Relaxed surfaces of ZrN2Zn (P3m1)

Miller indices refer to the conventional cell with roughly a = 3.3 Å, c = 5.3 Å. A slab's termination, or an adsorbate's site, needn't be the most stable one. Unless it was free, the lattice is the bulk crystal's, which may come from another functional.

A (01-12) slab (14 N, 7 Zn and 7 Zr atoms), relaxed in r2SCAN with the first 12 atoms held:
28
Lattice="3.2792 0 0 0 7.7509 0 0 0 27.1093" pbc="T T F"
Zr 0 4.219 11.437
N 1.64 5.578 11.365
N 1.64 2.599 11.79
Zn 0 1.224 11.88
N 0 7.659 13.297
Zr 1.64 6.3 13.369
N 0 4.68 13.723
Zn 1.64 3.305 13.812
N 1.64 1.989 15.23
Zr 0 0.63 15.301
Zn 0 5.386 15.744
N 1.64 6.761 15.655
N 1.64 1.326 7.535
Zr 0 0.067 7.738
N 1.64 6.196 7.976
Zn 0 5.056 8.244
Zr 1.64 2.204 9.394
N 0 3.538 9.399
N 0 0.534 9.827
Zn 1.64 6.93 10.002
Zr 1.64 2.742 17.21
N 0 4.102 17.18
N 0 1.09 17.586
Zn 1.64 7.467 17.783
Zr 0 4.864 19.146
N 1.64 6.077 19.104
Zn 0 1.973 19.479
N 1.64 3.093 19.495

A (11-20) slab (14 N, 7 Zn and 7 Zr atoms), relaxed in r2SCAN:
28
Lattice="5.2743 0 0 0 5.6797 0 0 0 24.8375" pbc="T T F"
Zn 2.599 3.027 7.357
N 1.04 3.995 7.43
N 3.973 1.811 7.619
Zr 5.211 0.052 7.681
Zr 0.062 2.949 9.002
N 1.075 1.017 9.062
N 4.119 4.823 9.183
Zn 3.005 0.932 9.253
Zr 0.198 0.057 10.808
N 4.053 1.96 10.8
N 1.13 3.843 10.752
Zn 3.059 3.8 10.811
N 1.168 1.021 12.419
Zn 3.101 1.026 12.419
Zr 0.171 2.908 12.419
N 4.106 4.808 12.419
Zr 0.198 0.057 14.029
N 4.053 1.96 14.037
Zn 3.059 3.8 14.027
N 1.13 3.843 14.086
Zn 3.005 0.932 15.584
N 4.119 4.823 15.654
N 1.075 1.017 15.776
Zr 0.062 2.949 15.836
Zr 5.211 0.052 17.156
N 3.973 1.811 17.219
N 1.04 3.995 17.407
Zn 2.599 3.027 17.481

A (01-11) slab (12 N, 6 Zn and 6 Zr atoms), relaxed in r2SCAN with the first 8 atoms held:
24
Lattice="3.2792 0 0 -1.6396 5.9902 0 0 0 28.4194" pbc="T T F"
Zn 1.64 5.779 12.501
N 1.64 1.119 12.86
Zr 0 2.767 13.048
N 1.64 4.076 13.418
Zn 1.64 1.135 15.001
N 0 2.466 15.36
Zr 1.64 4.113 15.548
N 0 5.422 15.919
Zn 1.64 3.131 7.816
N 0 4.363 7.898
Zr 1.64 5.915 8.194
N 1.64 1.285 8.288
Zn 0 4.402 10.057
N 1.64 5.717 10.286
Zr 1.64 1.408 10.607
N 0 2.672 10.826
Zn 0 2.461 17.642
N 1.64 3.763 17.721
Zr 0 5.338 18.162
N 0 0.718 18.446
N 0 5.127 20.36
Zr 0 0.874 20.549
Zn 1.64 3.891 20.575
N 1.64 2.046 20.928

A (01-13) slab (14 N, 7 Zn and 7 Zr atoms), relaxed in r2SCAN with the first 10 atoms held:
28
Lattice="3.2792 0 0 -1.6396 10.02 0 0 0 25.3136" pbc="T T F"
Zr 0 4.874 10.822
N 1.64 3.352 11.481
Zn 0 2.02 11.834
N 0 8.607 11.984
Zr 1.64 7.288 12.317
N 0 5.767 12.976
Zn 1.64 4.435 13.329
N 0 1.002 13.479
Zr 0 9.703 13.812
N 1.64 8.181 14.471
N 1.64 1.264 7.582
Zr 0 0.105 8.041
N 0 8.545 8.606
N 0 3.859 9.058
Zn 1.64 7.482 9.066
Zr 1.64 2.615 9.157
N 0 0.954 10.022
Zn 0 9.719 10.378
N 1.64 6.245 10.549
Zn 0 6.761 14.839
N 1.64 3.443 15.016
Zr 0 2.174 15.245
N 1.64 0.491 16.116
Zn 1.64 9.312 16.132
N 0 5.776 16.513
Zr 1.64 4.6 16.795
N 0 2.925 17.465
Zn 1.64 1.839 17.664

A (01-11) slab (48 N, 24 Zn and 24 Zr atoms), relaxed in r2SCAN with the first 44 atoms held:
96
Lattice="6.2106 0 0 -2.7477 12.6514 0 0 0 30.0026" pbc="T T F"
Zn 6.007 0.056 12.501
Zn 0.662 3.219 12.501
Zn 1.528 6.381 12.501
Zn 2.394 9.544 12.501
N 1.512 1.286 12.86
N 2.378 4.449 12.86
N 3.244 7.612 12.86
N -2.101 10.774 12.86
Zr 3.534 2.432 13.048
Zr 4.4 5.595 13.048
Zr -0.945 8.758 13.048
Zr -0.079 11.921 13.048
N 4.364 0.505 13.418
N 5.23 3.668 13.418
N -0.115 6.831 13.418
N 0.751 9.994 13.418
Zn 1.528 1.282 15.001
Zn 2.394 4.445 15.001
Zn 3.259 7.607 15.001
Zn -2.086 10.77 15.001
N 3.244 2.512 15.36
N 4.11 5.675 15.36
N -1.235 8.838 15.36
N -0.37 12 15.36
Zr 4.4 0.496 15.548
Zr 5.266 3.658 15.548
Zr -0.079 6.821 15.548
Zr 0.787 9.984 15.548
N -0.115 1.731 15.919
N 0.751 4.894 15.919
N 1.616 8.057 15.919
N 2.482 11.22 15.919
Zn 3.259 2.508 17.502
Zn 4.125 5.671 17.502
Zn -1.22 8.833 17.502
Zn -0.354 11.996 17.502
N 4.11 0.575 17.861
N 4.975 3.738 17.861
N -0.37 6.901 17.861
N 0.496 10.064 17.861
Zr -0.079 1.722 18.049
Zr 0.787 4.884 18.049
Zr 1.652 8.047 18.049
Zr 2.518 11.21 18.049
Zn 4.396 3.9 7.844
N 5.224 2.114 7.929
N -0.217 5.215 7.916
Zn -0.974 7.102 7.851
N 0.631 8.332 7.924
Zn -0.12 10.369 7.863
N 1.556 11.375 7.945
Zr 5.967 0.11 8.189
Zr 0.893 3.089 8.182
Zr 1.676 6.331 8.214
Zr 2.548 9.522 8.201
N 1.61 1.215 8.422
N 2.634 4.442 8.356
N 3.457 7.529 8.357
N -1.917 10.727 8.352
Zn 5.132 2.046 10.026
Zn -0.204 5.137 10.04
Zn 1.486 11.5 10.024
Zn 0.658 8.337 10.053
N 5.927 0.072 10.32
N 0.679 3.244 10.327
N 1.51 6.396 10.323
N 2.375 9.533 10.332
Zr 1.843 1.182 10.457
Zr -1.811 10.707 10.534
Zr 2.7 4.353 10.557
Zr 3.569 7.525 10.55
N 3.491 2.459 10.885
N 4.364 5.613 10.892
N -1 8.781 10.881
N -0.15 11.908 10.89
N 1.644 2.964 18.409
N 3.355 9.273 18.435
N -1.969 12.433 18.391
N 2.482 6.125 18.459
Zn 0.573 10.421 20.023
Zn 4.925 3.335 20.163
Zn 4.237 0.534 20.338
N -0.247 1.699 20.297
N 1.416 8.189 20.344
N 2.324 11.297 20.295
N 0.573 4.859 20.413
Zr 1.799 2.921 20.491
Zr 2.385 6.131 20.544
Zr 3.307 9.322 20.524
Zr -1.83 12.416 20.481
N 3.421 4.317 20.814
N 2.484 1.021 20.884
Zn -1.061 5.725 20.9
N -1.134 10.383 20.861
Zn -0.376 8.279 20.955
N 4.148 7.36 21.074
